Relaxed point defects in CdC4N2H4Cl2 (C2/m)

Each is one defect in a periodic cell, named by the atoms that it adds and removes. Nearby atoms may have rearranged, and its site needn't be the most stable one. Unless it was free, the lattice is the bulk crystal's, which may come from another functional.

O in place of one N atom (C48Cd12Cl24H48N23O, charge +1), relaxed in r2SCAN+rVV10:
156
Lattice="0.7673 -7.5237 -11.1473 -0.7673 -7.5237 11.1473 -11.7215 -7.5237 0.0878" pbc="T T T"
Cl -9.294 -14.943 -9.139
Cl -3.402 -11.315 -9.133
H -3.395 -8.822 -8.062
H -9.232 -12.539 -7.89
N 0.507 -9.896 -7.473
N -5.356 -13.691 -7.406
Cd -5.374 -11.313 -7.389
N -5.365 -8.935 -7.413
Cd 0.504 -7.52 -7.41
N 0.496 -5.14 -7.398
C -6.447 -14.382 -7.056
C -0.586 -10.585 -7.122
H -7.327 -13.821 -6.758
H -1.467 -10.023 -6.831
Cl -7.324 -11.305 -5.659
Cl -1.479 -7.529 -5.713
Cl -9.49 -15.035 -5.372
Cl -3.634 -11.304 -5.413
H -9.48 -17.546 -4.292
H -3.632 -13.821 -4.311
H -3.631 -8.798 -4.314
H -3.646 -6.283 -4.321
H -9.495 -12.536 -4.247
H -9.493 -10.023 -4.237
C -10.364 -18.11 -4.012
C -4.512 -14.382 -4.012
C -10.376 -11.975 -3.951
C -4.512 -8.24 -4.014
C -4.521 -6.851 -4.022
C -10.375 -10.585 -3.945
N 0.257 -9.898 -3.774
N -5.602 -13.689 -3.661
Cd -5.588 -11.313 -3.674
N -5.596 -8.934 -3.652
Cd 0.251 -7.516 -3.737
N 0.251 -5.14 -3.695
C -0.845 -10.588 -3.454
C -0.84 -11.976 -3.443
C -6.702 -15.765 -3.316
C -6.697 -14.375 -3.315
C -6.693 -8.251 -3.305
C -6.704 -6.862 -3.317
C -0.844 -4.453 -3.346
C -0.842 -3.063 -3.341
H -1.729 -12.538 -3.175
H -1.734 -10.026 -3.189
H -1.727 -5.016 -3.061
H -7.584 -16.325 -3.025
H -7.576 -13.809 -3.023
H -7.566 -8.82 -3.003
Cl -1.711 -7.6 -1.983
Cl -7.558 -11.316 -1.934
Cl -3.821 -11.342 -1.661
Cl -3.904 -3.802 -1.697
Cl -9.753 -15.153 -1.645
H -3.913 -16.365 -0.627
H -3.908 -13.849 -0.638
H -9.748 -12.658 -0.557
H -9.747 -10.131 -0.564
H -3.892 -8.82 -0.635
H -3.901 -6.307 -0.638
H -9.783 -20.147 -0.493
H -9.728 -17.547 -0.52
C -4.786 -15.796 -0.323
C -4.783 -14.408 -0.325
C -10.623 -12.086 -0.266
C -10.623 -10.701 -0.27
C -4.769 -8.262 -0.325
C -4.773 -6.873 -0.328
C -10.603 -19.486 -0.234
C -10.613 -18.109 -0.238
N -5.877 -16.48 0.042
N -5.865 -13.712 0.041
O -0.007 -12.603 -0.002
Cd -5.839 -11.337 0.046
N -0.005 -9.918 -0.004
N -5.852 -8.957 0.04
Cd -0.007 -7.525 -0.003
N -5.863 -6.19 0.039
N -0.001 -5.233 -0.002
Cd -5.886 -3.813 0.028
N -0.001 -2.506 -0.004
Cd -0.004 -0.254 0.001
C -1.132 -11.96 0.316
C -1.119 -10.583 0.319
C -1.102 -4.562 0.349
C -6.959 -15.784 0.408
C -6.954 -14.396 0.41
C -6.942 -8.273 0.405
C -6.946 -6.884 0.406
C -1.102 -3.177 0.351
H -1.953 -12.62 0.576
H -2.003 -10.019 0.601
H -1.977 -5.134 0.641
H -1.978 -2.606 0.644
H -7.836 -16.343 0.718
H -7.826 -13.83 0.72
H -7.815 -8.841 0.71
H -7.821 -6.325 0.719
Cl -7.907 -18.864 1.74
Cl -1.945 -14.974 1.677
Cl -1.965 -7.626 1.733
Cl -7.825 -11.328 1.78
Cl -4.091 -11.332 2.012
Cl -10.015 -15.123 2.064
H -4.138 -13.828 3.111
H -10.001 -12.539 3.145
H -10.003 -10.027 3.132
H -4.14 -8.802 3.108
H -4.149 -6.287 3.104
H -9.993 -17.55 3.27
C -5.035 -15.776 3.387
C -5.023 -14.387 3.399
C -10.885 -11.977 3.429
C -10.886 -10.587 3.422
C -5.023 -8.242 3.398
C -5.028 -6.852 3.396
C -10.887 -19.5 3.525
C -10.883 -18.112 3.536
N -6.115 -8.933 3.744
Cd -0.259 -7.517 3.73
N -0.257 -5.141 3.691
N -6.109 -13.692 3.754
Cd -6.097 -11.312 3.769
N -0.263 -9.897 3.768
C -1.352 -4.451 4.033
C -7.217 -15.763 4.096
C -7.206 -14.374 4.103
C -1.368 -11.974 4.084
C -1.363 -10.584 4.094
C -7.211 -8.247 4.093
H -2.232 -5.011 4.329
H -8.098 -16.321 4.396
H -8.081 -13.806 4.403
H -2.255 -12.536 4.358
H -2.247 -10.02 4.374
H -8.089 -8.813 4.388
Cl -8.1 -11.308 5.482
Cl -2.235 -7.509 5.458
Cl -4.399 -11.307 5.741
Cl -10.251 -15.051 5.796
H -4.405 -8.813 6.84
H -10.24 -12.538 6.874
C -11.127 -11.976 7.147
C -5.283 -8.247 7.135
Cd -0.511 -7.522 7.403
N -6.384 -13.691 7.476
N -12.224 -12.666 7.482
Cd -6.389 -11.311 7.469
N -0.514 -9.897 7.465
N -6.377 -8.933 7.486
H -8.355 -13.826 8.118
H -2.493 -10.027 8.096
Cl -8.403 -11.329 9.217
Cl -2.438 -7.421 9.218
Cl -10.552 -14.973 9.552

O in place of one N atom (C24Cd6Cl12H24N11O, charge +1), loosely relaxed in HSE06:
78
Lattice="5.3492 3.7619 7.3877 -6.3723 3.7619 7.4755 -0.5115 -7.5237 7.4316" pbc="T T T"
N -0.248 -2.364 3.658
Cd -0.256 0.02 3.726
Cl -2.218 -0.047 5.454
Cl 1.448 -0.022 5.698
H 1.463 -2.458 6.744
H -4.444 1.129 6.76
H 1.442 2.521 6.756
C 0.587 -4.385 7.059
C 0.586 -3.01 7.058
C 0.573 3.089 7.066
O -0.513 -5.014 7.429
N -0.502 -2.343 7.43
Cd -0.507 0.112 7.437
N -0.511 2.416 7.438
C -1.607 -4.376 7.799
C -1.595 -3.001 7.8
C -1.59 3.095 7.813
H -2.465 -2.44 8.117
H 3.386 1.111 8.091
H -2.461 2.533 8.123
Cl 3.419 3.86 9.068
Cl -2.463 -0.02 9.153
Cl 1.174 -0.036 9.404
Cl -4.712 3.882 9.391
H -4.646 -1.229 10.506
H -4.649 1.273 10.499
H 1.188 2.512 10.486
H 1.203 5.016 10.488
H 1.197 -4.99 10.565
H 1.194 -2.488 10.562
C -5.528 -0.67 10.794
C -5.531 0.716 10.789
C 0.317 3.078 10.794
C 0.326 4.463 10.797
C 0.315 -4.432 10.852
C 0.315 -3.049 10.852
N -0.776 -5.116 11.19
N -0.778 -2.369 11.19
Cd -0.773 0.019 11.165
N -0.768 2.4 11.158
N -0.75 5.155 11.163
C 4.016 -0.672 11.394
C 4.014 0.712 11.389
C -1.863 -4.436 11.539
C -1.864 -3.05 11.539
C -1.846 3.091 11.523
C -1.837 4.476 11.525
H 3.136 -1.231 11.685
H 3.131 1.267 11.681
H -2.742 -4.997 11.829
H -2.743 -2.49 11.829
H -2.722 2.537 11.833
H -2.709 5.039 11.83
Cl 3.188 -3.645 12.889
Cl -2.765 0.001 12.894
Cl 0.99 -0.039 13.129
Cl -4.958 -3.67 13.227
H 0.935 -2.493 14.179
H -4.979 -1.282 14.237
H 0.912 2.382 14.15
C 0.066 -3.053 14.498
C 0.046 2.941 14.477
C 0.042 4.322 14.471
N -1.012 -2.372 14.874
Cd -1.012 -0.059 14.868
N -1.027 2.259 14.864
N -1.039 4.991 14.859
Cd -1.033 7.247 14.857
C -2.094 -3.047 15.249
C -2.108 2.933 15.246
C -2.116 4.314 15.246
H 2.929 -1.264 15.484
H -2.958 -2.48 15.569
H -2.97 2.367 15.571
Cl -3.026 -0.046 16.612
Cl 0.728 -0.009 16.849
N -1.265 2.408 18.531
Cd -1.258 0.015 18.554

O in place of one N atom (C24Cd6Cl12H24N11O, atomic moments summing to 0.6 μB), loosely relaxed in HSE06:
78
Lattice="5.3492 3.7619 7.3877 -6.3723 3.7619 7.4755 -0.5115 -7.5237 7.4316" pbc="T T T"
N -0.25 -2.365 3.725
Cd -0.259 0.023 3.738
Cl -2.24 0.045 5.433
Cl 1.474 0.039 5.674
H 1.467 -2.492 6.743
H -4.421 1.165 6.805
H 1.444 2.483 6.763
C 0.591 -4.372 7.059
C 0.579 -3.024 7.057
C 0.572 3.046 7.067
O -0.51 -5.085 7.435
N -0.507 -2.298 7.418
Cd -0.511 -0.01 7.42
N -0.514 2.366 7.425
C -1.609 -4.366 7.805
C -1.593 -3.018 7.791
C -1.596 3.049 7.785
H -2.478 -2.48 8.103
H 3.388 1.168 8.063
H -2.472 2.489 8.085
Cl 3.411 3.777 9.085
Cl -2.496 0.041 9.173
Cl 1.217 0.047 9.428
Cl -4.69 3.805 9.417
H 1.185 -5.001 10.47
H 1.186 -2.499 10.454
H -4.663 -1.228 10.545
H -4.66 1.271 10.543
H 1.191 2.519 10.499
H 1.207 5.024 10.509
C 0.31 -4.44 10.769
C 0.31 -3.056 10.76
C -5.539 -0.669 10.846
C -5.537 0.715 10.845
C 0.319 3.083 10.802
C 0.328 4.467 10.807
N -0.772 -5.122 11.134
N -0.771 -2.371 11.119
Cd -0.772 0.011 11.142
N -0.767 2.402 11.155
N -0.752 5.153 11.169
C -1.854 -4.437 11.489
C -1.854 -3.053 11.48
C 4.018 -0.667 11.48
C 4.016 0.717 11.479
C -1.847 3.089 11.516
C -1.84 4.473 11.521
H -2.727 -4.996 11.797
H -2.728 -2.492 11.781
H 3.142 -1.224 11.785
H 3.141 1.276 11.783
H -2.725 2.532 11.817
H -2.715 5.035 11.822
Cl 3.164 -3.713 12.881
Cl -2.732 -0.009 12.883
Cl 0.927 -0.04 13.114
Cl -4.936 -3.743 13.212
H 0.936 -2.534 14.197
H -4.949 -1.231 14.246
H 0.928 2.421 14.205
C 0.062 -3.095 14.502
C 0.055 2.983 14.509
C 0.056 4.365 14.502
N -1.019 -2.412 14.865
Cd -1.022 -0.058 14.86
N -1.028 2.303 14.873
N -1.027 5.043 14.868
Cd -1.024 7.36 14.871
C -2.103 -3.092 15.223
C -2.111 2.985 15.233
C -2.111 4.367 15.234
H -2.975 -2.529 15.527
H 2.909 -1.22 15.493
H -2.987 2.426 15.535
Cl -2.976 -0.045 16.626
Cl 0.7 -0.001 16.856
Cd -1.265 0.023 18.58
N -1.273 2.411 18.593

O in place of one N atom (C24Cd6Cl12H24N11O, charge -1), loosely relaxed in HSE06:
78
Lattice="5.3492 3.7619 7.3877 -6.3723 3.7619 7.4755 -0.5115 -7.5237 7.4316" pbc="T T T"
N -0.24 -2.369 3.845
Cd -0.255 0.002 3.77
Cl -2.267 0.113 5.416
Cl 1.504 0.08 5.672
H 1.495 -2.535 6.823
H -4.411 1.207 6.827
H 1.445 2.455 6.769
C 0.618 -4.386 7.112
C 0.588 -3.051 7.11
C 0.569 3.013 7.071
O -0.504 -5.166 7.442
N -0.51 -2.287 7.421
Cd -0.504 -0.11 7.436
N -0.512 2.322 7.425
C -1.604 -3.052 7.744
C -1.629 -4.387 7.76
C -1.593 3.014 7.776
H -2.514 -2.537 8.022
H 3.398 1.218 8.073
H -2.471 2.458 8.073
Cl 3.41 3.723 9.124
Cl -2.523 0.081 9.189
Cl 1.26 0.105 9.448
Cl -4.667 3.718 9.453
H 1.154 -5.034 10.311
H 1.156 -2.537 10.258
H 1.201 2.515 10.504
H 1.205 5.02 10.518
C 0.291 -4.469 10.634
C 0.293 -3.087 10.607
H -4.687 -1.236 10.578
H -4.672 1.254 10.601
C 0.326 3.077 10.804
C 0.327 4.46 10.813
C -5.55 -0.679 10.919
C -5.541 0.702 10.934
N -0.766 -2.393 11.012
N -0.767 -5.149 11.07
Cd -0.76 -0.019 11.096
N -0.76 2.394 11.152
N -0.756 5.142 11.172
C -1.842 -4.454 11.43
C -1.842 -3.073 11.401
C -1.844 3.075 11.512
C -1.842 4.458 11.521
C 4.039 -0.673 11.635
C 4.048 0.71 11.648
H -2.708 -2.51 11.725
H -2.706 -5.005 11.778
H -2.722 2.515 11.807
H -2.719 5.016 11.821
H 3.17 -1.223 11.966
H 3.19 1.269 11.995
Cl 3.139 -3.786 12.874
Cl -2.706 -0.031 12.871
Cl 0.894 -0.041 13.108
Cl -4.917 -3.793 13.204
H 0.936 -2.567 14.199
H 0.936 2.468 14.224
H -4.899 -1.219 14.319
C 0.061 -3.127 14.501
C 0.061 3.028 14.525
C 0.063 4.411 14.522
N -1.021 -2.442 14.86
Cd -1.022 -0.046 14.864
N -1.025 2.348 14.884
N -1.018 5.096 14.883
Cd -1.023 7.494 14.886
C -2.106 -3.126 15.212
C -2.106 3.034 15.244
C -2.102 4.417 15.245
H 2.866 -1.22 15.423
H -2.982 -2.565 15.509
H -2.985 2.479 15.542
Cl -2.941 -0.046 16.632
Cl 0.67 -0.002 16.863
Cd -1.276 0.029 18.605
N -1.28 2.398 18.678
